Relaxed structures from a DFT study of the reaction SiH2Cl2(g) + H* → SiHCl2* + H2(g) (exchange with a surface group; the two bonds swap partners) at a surface Ge atom on H-covered Ge(001)-2×1

They can include metastable forms and reference structures, such as a clean host or a free molecule. Learned potentials proposed many of the starting structures, and made any amorphous part.

A slab (Cl2Ge112H50Si), relaxed in r2SCAN+rVV10 with the first 64 atoms held:
165
Lattice="16.001 0 0 0 16.001 0 0 0 30" pbc="T T F"
H 2 0.829 6
H 6 0.829 6
H 10.001 0.829 6
H 14.001 0.829 6
H 2 3.171 6
H 6 3.171 6
H 10.001 3.171 6
H 14.001 3.171 6
H 2 4.829 6
H 6 4.829 6
H 10.001 4.829 6
H 14.001 4.829 6
H 2 7.171 6
H 6 7.171 6
H 10.001 7.171 6
H 14.001 7.171 6
H 2 8.83 6
H 6 8.83 6
H 10.001 8.83 6
H 14.001 8.83 6
H 2 11.172 6
H 6 11.172 6
H 10.001 11.172 6
H 14.001 11.172 6
H 2 12.83 6
H 6 12.83 6
H 10.001 12.83 6
H 14.001 12.83 6
H 2 15.172 6
H 6 15.172 6
H 10.001 15.172 6
H 14.001 15.172 6
Ge 2 2 7
Ge 6 2 7
Ge 10.001 2 7
Ge 14.001 2 7
Ge 2 6 7
Ge 6 6 7
Ge 10.001 6 7
Ge 14.001 6 7
Ge 2 10.001 7
Ge 6 10.001 7
Ge 10.001 10.001 7
Ge 14.001 10.001 7
Ge 2 14.001 7
Ge 6 14.001 7
Ge 10.001 14.001 7
Ge 14.001 14.001 7
Ge 0 2 8.414
Ge 4 2 8.414
Ge 8.001 2 8.414
Ge 12.001 2 8.414
Ge 0 6 8.414
Ge 4 6 8.414
Ge 8.001 6 8.414
Ge 12.001 6 8.414
Ge 0 10.001 8.414
Ge 4 10.001 8.414
Ge 8.001 10.001 8.414
Ge 12.001 10.001 8.414
Ge 0 14.001 8.414
Ge 4 14.001 8.414
Ge 8.001 14.001 8.414
Ge 12.001 14.001 8.414
Ge 4.033 0 9.823
Ge 7.968 0 9.823
Ge 12.03 -0.001 9.82
Ge 15.971 -0.001 9.821
Ge 4.032 4 9.823
Ge 7.969 4 9.823
Ge 12.031 4 9.822
Ge 15.97 4 9.822
Ge 4.033 8 9.823
Ge 7.968 8 9.823
Ge 12.03 8.001 9.82
Ge 15.97 8.002 9.82
Ge 4.032 12.001 9.823
Ge 7.969 12.001 9.823
Ge 12.032 12.001 9.823
Ge 15.97 12.001 9.823
Ge 2.001 -0.001 11.148
Ge 10 -0.001 11.148
Ge 2 3.999 11.15
Ge 2 8.002 11.147
Ge 10 8.002 11.148
Ge 10.001 12.002 11.15
Ge 10 4 11.151
Ge 2.001 12.001 11.151
Ge 6 0.002 11.325
Ge 6.001 4 11.323
Ge 14 4 11.318
Ge 6.001 7.998 11.325
Ge 14 8.005 11.314
Ge 6 12.001 11.322
Ge 14.001 12 11.32
Ge 14 15.996 11.313
Ge 2.001 1.998 12.512
Ge 9.999 1.998 12.512
Ge 1.998 6.003 12.509
Ge 10 6.003 12.512
Ge 2.001 10 12.514
Ge 10.001 10.001 12.512
Ge 2.001 14.001 12.514
Ge 10 14.002 12.513
Ge 6.002 2.003 12.79
Ge 13.999 1.993 12.77
Ge 6.003 5.997 12.79
Ge 13.998 6.007 12.771
Ge 6.001 10 12.785
Ge 14 10 12.782
Ge 6.001 14.002 12.786
Ge 14 14 12.781
Ge 0.11 1.992 14.061
Ge 3.88 1.996 14.079
Ge 8.122 2.001 14.08
Ge 11.889 1.994 14.063
Ge 0.109 6.007 14.061
Ge 3.878 6 14.072
Ge 8.123 6 14.081
Ge 11.888 6.007 14.064
Ge 0.117 10.001 14.072
Ge 3.883 10.001 14.075
Ge 8.12 10 14.072
Ge 11.882 10 14.072
Ge 0.117 14.001 14.071
Ge 3.881 14.002 14.075
Ge 8.12 14.003 14.076
Ge 11.883 14.001 14.072
Ge 0.748 0 15.333
Ge 3.244 -0.001 15.341
Ge 8.756 0.001 15.34
Ge 11.251 0 15.333
Ge 0.72 3.999 15.312
Ge 3.207 3.999 15.313
Ge 8.788 3.999 15.325
Ge 11.275 4 15.316
Ge 0.749 7.999 15.333
Ge 3.245 7.999 15.335
Ge 8.754 8.003 15.338
Ge 11.25 8 15.334
Ge 0.751 12.001 15.333
Ge 3.246 12.001 15.335
Ge 8.754 12 15.334
Ge 11.249 12.001 15.333
H 6.007 5.367 16.676
H 0.207 0.003 16.773
H 3.778 0 16.783
H 8.221 0 16.782
H 11.793 0.003 16.773
H 0.197 4 16.759
H 3.68 3.999 16.777
H 8.311 3.99 16.784
H 11.806 4 16.76
H 0.211 7.995 16.774
H 3.784 7.995 16.777
H 8.215 8.01 16.778
H 11.79 7.999 16.775
H 0.214 12.001 16.775
H 3.781 12.001 16.778
H 8.219 11.998 16.776
H 11.786 12.002 16.775
Si 5.882 5.013 18.103
Cl 5.996 2.981 18.313
H 4.618 5.479 18.698
Cl 7.425 5.89 19.117

A slab (Cl2Ge112H50Si), relaxed in r2SCAN+rVV10 with the first 64 atoms held:
165
Lattice="16.001 0 0 0 16.001 0 0 0 30" pbc="T T F"
H 2 0.829 6
H 6 0.829 6
H 10.001 0.829 6
H 14.001 0.829 6
H 2 3.171 6
H 6 3.171 6
H 10.001 3.171 6
H 14.001 3.171 6
H 2 4.829 6
H 6 4.829 6
H 10.001 4.829 6
H 14.001 4.829 6
H 2 7.171 6
H 6 7.171 6
H 10.001 7.171 6
H 14.001 7.171 6
H 2 8.83 6
H 6 8.83 6
H 10.001 8.83 6
H 14.001 8.83 6
H 2 11.172 6
H 6 11.172 6
H 10.001 11.172 6
H 14.001 11.172 6
H 2 12.83 6
H 6 12.83 6
H 10.001 12.83 6
H 14.001 12.83 6
H 2 15.172 6
H 6 15.172 6
H 10.001 15.172 6
H 14.001 15.172 6
Ge 2 2 7
Ge 6 2 7
Ge 10.001 2 7
Ge 14.001 2 7
Ge 2 6 7
Ge 6 6 7
Ge 10.001 6 7
Ge 14.001 6 7
Ge 2 10.001 7
Ge 6 10.001 7
Ge 10.001 10.001 7
Ge 14.001 10.001 7
Ge 2 14.001 7
Ge 6 14.001 7
Ge 10.001 14.001 7
Ge 14.001 14.001 7
Ge 0 2 8.414
Ge 4 2 8.414
Ge 8.001 2 8.414
Ge 12.001 2 8.414
Ge 0 6 8.414
Ge 4 6 8.414
Ge 8.001 6 8.414
Ge 12.001 6 8.414
Ge 0 10.001 8.414
Ge 4 10.001 8.414
Ge 8.001 10.001 8.414
Ge 12.001 10.001 8.414
Ge 0 14.001 8.414
Ge 4 14.001 8.414
Ge 8.001 14.001 8.414
Ge 12.001 14.001 8.414
Ge 4.033 0 9.823
Ge 7.968 0 9.823
Ge 12.03 0.001 9.821
Ge 15.97 0.001 9.821
Ge 4.032 4 9.823
Ge 7.969 4 9.823
Ge 12.032 4 9.823
Ge 15.969 4 9.823
Ge 4.033 8.001 9.823
Ge 7.968 8.001 9.823
Ge 12.03 8 9.821
Ge 15.97 8 9.821
Ge 4.032 12 9.823
Ge 7.969 12.001 9.823
Ge 12.03 12 9.822
Ge 15.97 12.001 9.822
Ge 2.001 0.001 11.147
Ge 10 0 11.149
Ge 10 4 11.15
Ge 2 7.998 11.147
Ge 10 8 11.149
Ge 2 12.001 11.149
Ge 2 4 11.15
Ge 10 12 11.152
Ge 14 0.004 11.314
Ge 6 3.999 11.321
Ge 14 4.001 11.321
Ge 6.001 8.002 11.324
Ge 14 7.996 11.315
Ge 6 12.001 11.323
Ge 14 12 11.318
Ge 6 15.999 11.324
Ge 2 2 12.513
Ge 9.999 1.999 12.513
Ge 1.999 6.001 12.513
Ge 10.001 6 12.512
Ge 1.998 9.998 12.509
Ge 10 9.999 12.514
Ge 2.001 14.003 12.511
Ge 9.999 14.003 12.512
Ge 6 1.999 12.785
Ge 14 2 12.782
Ge 6.001 6 12.783
Ge 14 6 12.783
Ge 6.003 10.004 12.789
Ge 13.998 9.994 12.773
Ge 6.001 13.998 12.789
Ge 13.998 14.007 12.771
Ge 0.117 2 14.071
Ge 3.881 1.998 14.074
Ge 8.119 1.998 14.075
Ge 11.882 1.999 14.072
Ge 0.117 6 14.073
Ge 3.882 5.998 14.072
Ge 8.119 6.001 14.071
Ge 11.882 6 14.074
Ge 0.11 9.994 14.062
Ge 3.879 10 14.071
Ge 8.122 10.001 14.081
Ge 11.887 9.994 14.066
Ge 0.11 14.009 14.059
Ge 3.88 14.003 14.078
Ge 8.12 14 14.078
Ge 11.887 14.006 14.064
Ge 0.748 -0.001 15.332
Ge 3.243 0 15.339
Ge 8.754 -0.001 15.339
Ge 11.25 -0.001 15.333
Ge 0.751 3.999 15.333
Ge 3.246 3.999 15.334
Ge 8.752 4 15.333
Ge 11.248 3.999 15.334
Ge 0.751 8.002 15.334
Ge 3.247 8 15.332
Ge 8.751 7.997 15.339
Ge 11.248 8.001 15.336
Ge 0.722 12.003 15.312
Ge 3.21 12 15.315
Ge 8.784 12.002 15.326
Ge 11.272 12.001 15.319
H 6.011 10.623 16.692
H 3.777 0.001 16.782
H 8.22 -0.001 16.781
H 0.216 3.998 16.775
H 3.781 4.001 16.776
H 8.217 4.001 16.776
H 11.785 3.999 16.776
H 0.217 8.006 16.777
H 3.786 8.001 16.775
H 8.209 7.986 16.777
H 11.786 8.004 16.777
H 0.195 12.003 16.758
H 3.691 12.003 16.777
H 8.303 12.013 16.784
H 11.803 12.002 16.762
H 0.208 15.995 16.772
H 11.79 15.999 16.773
Si 5.896 10.958 18.125
Cl 5.98 12.989 18.357
H 4.645 10.466 18.726
Cl 7.465 10.094 19.109

A slab (Cl2Ge112H50Si), relaxed in r2SCAN+rVV10 with the first 64 atoms held:
165
Lattice="16.001 0 0 0 16.001 0 0 0 30" pbc="T T F"
H 2 0.829 6
H 6 0.829 6
H 10.001 0.829 6
H 14.001 0.829 6
H 2 3.171 6
H 6 3.171 6
H 10.001 3.171 6
H 14.001 3.171 6
H 2 4.829 6
H 6 4.829 6
H 10.001 4.829 6
H 14.001 4.829 6
H 2 7.171 6
H 6 7.171 6
H 10.001 7.171 6
H 14.001 7.171 6
H 2 8.83 6
H 6 8.83 6
H 10.001 8.83 6
H 14.001 8.83 6
H 2 11.172 6
H 6 11.172 6
H 10.001 11.172 6
H 14.001 11.172 6
H 2 12.83 6
H 6 12.83 6
H 10.001 12.83 6
H 14.001 12.83 6
H 2 15.172 6
H 6 15.172 6
H 10.001 15.172 6
H 14.001 15.172 6
Ge 2 2 7
Ge 6 2 7
Ge 10.001 2 7
Ge 14.001 2 7
Ge 2 6 7
Ge 6 6 7
Ge 10.001 6 7
Ge 14.001 6 7
Ge 2 10.001 7
Ge 6 10.001 7
Ge 10.001 10.001 7
Ge 14.001 10.001 7
Ge 2 14.001 7
Ge 6 14.001 7
Ge 10.001 14.001 7
Ge 14.001 14.001 7
Ge 0 2 8.414
Ge 4 2 8.414
Ge 8.001 2 8.414
Ge 12.001 2 8.414
Ge 0 6 8.414
Ge 4 6 8.414
Ge 8.001 6 8.414
Ge 12.001 6 8.414
Ge 0 10.001 8.414
Ge 4 10.001 8.414
Ge 8.001 10.001 8.414
Ge 12.001 10.001 8.414
Ge 0 14.001 8.414
Ge 4 14.001 8.414
Ge 8.001 14.001 8.414
Ge 12.001 14.001 8.414
Ge 4.031 0 9.822
Ge 7.969 0 9.821
Ge 12.034 0.001 9.821
Ge 15.97 0 9.822
Ge 4.03 4 9.821
Ge 7.969 4 9.821
Ge 12.034 3.999 9.821
Ge 15.97 4 9.822
Ge 4.031 8.001 9.823
Ge 7.969 8.001 9.823
Ge 12.031 8.001 9.824
Ge 15.969 8.001 9.823
Ge 4.031 12 9.823
Ge 7.969 12 9.823
Ge 12.031 12 9.823
Ge 15.969 12 9.823
Ge 2 0 11.149
Ge 10.002 0.002 11.145
Ge 2 4 11.149
Ge 10.002 3.998 11.144
Ge 2 8.001 11.15
Ge 2 12 11.15
Ge 10 8.004 11.152
Ge 10 11.999 11.151
Ge 5.999 0.001 11.318
Ge 14.002 0 11.319
Ge 5.999 3.999 11.318
Ge 14.002 3.999 11.319
Ge 6 8.002 11.322
Ge 14 8.002 11.322
Ge 6 12 11.321
Ge 14 12 11.322
Ge 2 2 12.512
Ge 10.001 2 12.511
Ge 2 6 12.513
Ge 10.003 5.997 12.505
Ge 1.999 10.001 12.514
Ge 9.996 10.002 12.523
Ge 2.001 14 12.513
Ge 10.003 14.004 12.506
Ge 6 2 12.781
Ge 14.001 2 12.783
Ge 5.996 5.999 12.778
Ge 14.003 5.999 12.781
Ge 6 10.001 12.788
Ge 13.999 10.001 12.787
Ge 5.998 14.002 12.779
Ge 14.002 14.002 12.782
Ge 0.119 2 14.072
Ge 3.882 1.999 14.072
Ge 8.118 1.999 14.07
Ge 11.883 1.999 14.071
Ge 0.119 6 14.073
Ge 3.882 6 14.073
Ge 8.117 5.991 14.057
Ge 11.884 5.994 14.067
Ge 0.118 10.001 14.074
Ge 3.881 10.001 14.074
Ge 8.114 10.005 14.09
Ge 11.88 10.004 14.081
Ge 0.119 14.001 14.072
Ge 3.882 14 14.073
Ge 8.119 14.008 14.059
Ge 11.884 14.004 14.068
Ge 0.753 0 15.333
Ge 3.248 0 15.333
Ge 8.752 -0.001 15.33
Ge 11.247 0 15.332
Ge 0.753 4 15.333
Ge 3.248 3.999 15.333
Ge 8.753 3.999 15.33
Ge 11.247 3.998 15.332
Ge 0.753 8 15.334
Ge 3.249 8 15.335
Ge 8.75 7.983 15.322
Ge 11.248 7.991 15.328
Ge 0.753 12.001 15.335
Ge 3.248 12.001 15.336
Ge 8.751 12.02 15.332
Ge 11.247 12.011 15.336
H 0.216 0 16.775
H 3.785 0.001 16.775
H 11.784 -0.001 16.774
H 0.217 3.999 16.775
H 3.784 4.001 16.775
H 8.214 4.006 16.771
H 11.783 4.002 16.774
H 8.21 7.945 16.765
H 0.215 7.998 16.775
H 3.786 8 16.776
H 11.778 7.982 16.775
H 0.215 12.002 16.776
H 3.785 12.001 16.777
H 11.782 12.018 16.779
H 8.207 12.057 16.769
H 8.212 15.995 16.77
H 9.864 10.02 17.38
Si 9.53 9.735 18.787
Cl 7.533 10.055 19.07
H 9.846 8.35 19.175
Cl 10.611 11.015 19.953

A slab (Cl2Ge112H48Si), relaxed in r2SCAN+rVV10 with the first 64 atoms held:
163
Lattice="16.001 0 0 0 16.001 0 0 0 30" pbc="T T F"
H 2 0.829 6
H 6 0.829 6
H 10.001 0.829 6
H 14.001 0.829 6
H 2 3.171 6
H 6 3.171 6
H 10.001 3.171 6
H 14.001 3.171 6
H 2 4.829 6
H 6 4.829 6
H 10.001 4.829 6
H 14.001 4.829 6
H 2 7.171 6
H 6 7.171 6
H 10.001 7.171 6
H 14.001 7.171 6
H 2 8.83 6
H 6 8.83 6
H 10.001 8.83 6
H 14.001 8.83 6
H 2 11.172 6
H 6 11.172 6
H 10.001 11.172 6
H 14.001 11.172 6
H 2 12.83 6
H 6 12.83 6
H 10.001 12.83 6
H 14.001 12.83 6
H 2 15.172 6
H 6 15.172 6
H 10.001 15.172 6
H 14.001 15.172 6
Ge 2 2 7
Ge 6 2 7
Ge 10.001 2 7
Ge 14.001 2 7
Ge 2 6 7
Ge 6 6 7
Ge 10.001 6 7
Ge 14.001 6 7
Ge 2 10.001 7
Ge 6 10.001 7
Ge 10.001 10.001 7
Ge 14.001 10.001 7
Ge 2 14.001 7
Ge 6 14.001 7
Ge 10.001 14.001 7
Ge 14.001 14.001 7
Ge 0 2 8.414
Ge 4 2 8.414
Ge 8.001 2 8.414
Ge 12.001 2 8.414
Ge 0 6 8.414
Ge 4 6 8.414
Ge 8.001 6 8.414
Ge 12.001 6 8.414
Ge 0 10.001 8.414
Ge 4 10.001 8.414
Ge 8.001 10.001 8.414
Ge 12.001 10.001 8.414
Ge 0 14.001 8.414
Ge 4 14.001 8.414
Ge 8.001 14.001 8.414
Ge 12.001 14.001 8.414
Ge 4.031 0 9.822
Ge 7.969 0 9.823
Ge 12.032 0 9.822
Ge 15.97 0.001 9.823
Ge 4.032 4 9.823
Ge 7.968 4.001 9.824
Ge 12.036 3.998 9.819
Ge 15.973 4 9.822
Ge 4.031 8.001 9.823
Ge 7.968 8 9.824
Ge 12.031 8.001 9.822
Ge 15.97 8 9.823
Ge 4.031 12.001 9.823
Ge 7.966 12.001 9.822
Ge 12.029 12.001 9.822
Ge 15.969 12.002 9.82
Ge 2.001 0.003 11.15
Ge 10.005 3.993 11.142
Ge 10 7.998 11.15
Ge 1.999 12.004 11.147
Ge 9.996 12 11.149
Ge 10.001 15.999 11.149
Ge 2.003 4.003 11.152
Ge 2 8 11.151
Ge 6 0.001 11.321
Ge 14.001 0.001 11.32
Ge 5.999 4.003 11.325
Ge 14.003 3.997 11.316
Ge 5.999 7.998 11.322
Ge 14 7.999 11.318
Ge 5.999 12 11.324
Ge 14 12.006 11.314
Ge 2.002 2.003 12.514
Ge 10.004 1.998 12.511
Ge 2.007 6.002 12.519
Ge 10.012 5.991 12.503
Ge 1.995 10.004 12.509
Ge 9.996 9.999 12.513
Ge 1.999 14.003 12.511
Ge 9.999 13.999 12.513
Ge 6 2.001 12.784
Ge 14.002 2.001 12.783
Ge 5.996 6.003 12.792
Ge 14.004 5.995 12.776
Ge 5.99 9.997 12.786
Ge 14 10.007 12.77
Ge 5.998 14.002 12.785
Ge 14 14.002 12.781
Ge 0.119 2.003 14.072
Ge 3.883 2.004 14.075
Ge 8.121 2.003 14.067
Ge 11.884 2.002 14.073
Ge 0.116 5.998 14.067
Ge 3.882 6.009 14.093
Ge 8.13 5.988 14.055
Ge 11.889 5.989 14.067
Ge 0.109 10.007 14.064
Ge 3.871 10.002 14.075
Ge 8.111 10.006 14.078
Ge 11.886 10.009 14.061
Ge 0.117 14.004 14.07
Ge 3.879 14.003 14.073
Ge 8.118 14.003 14.073
Ge 11.882 14.002 14.071
Ge 0.751 0.003 15.332
Ge 3.246 0.003 15.334
Ge 8.753 0.004 15.332
Ge 11.249 0.001 15.332
Ge 0.752 4.003 15.335
Ge 3.249 4.003 15.342
Ge 8.752 3.996 15.338
Ge 11.246 3.998 15.342
Ge 0.729 8.005 15.321
Ge 3.218 8.012 15.34
Ge 8.78 7.993 15.313
Ge 11.277 8.003 15.315
Ge 0.746 12.003 15.33
Ge 3.242 12.004 15.334
Ge 8.756 12.005 15.339
Ge 11.252 12.001 15.332
H 0.214 0.001 16.774
H 3.781 0 16.776
H 8.217 0.004 16.774
H 11.784 -0.002 16.774
H 0.212 4.002 16.775
H 3.78 3.998 16.785
H 8.205 3.982 16.771
H 11.787 4.001 16.781
H 0.189 8.006 16.761
H 3.708 8.041 16.794
H 11.801 8.012 16.76
H 0.208 12.001 16.771
H 3.775 12.003 16.777
H 8.222 12.003 16.782
H 11.789 11.996 16.774
Cl 6.235 6.63 17.464
Si 8.008 7.679 17.529
H 7.761 8.886 18.347
Cl 9.388 6.532 18.539
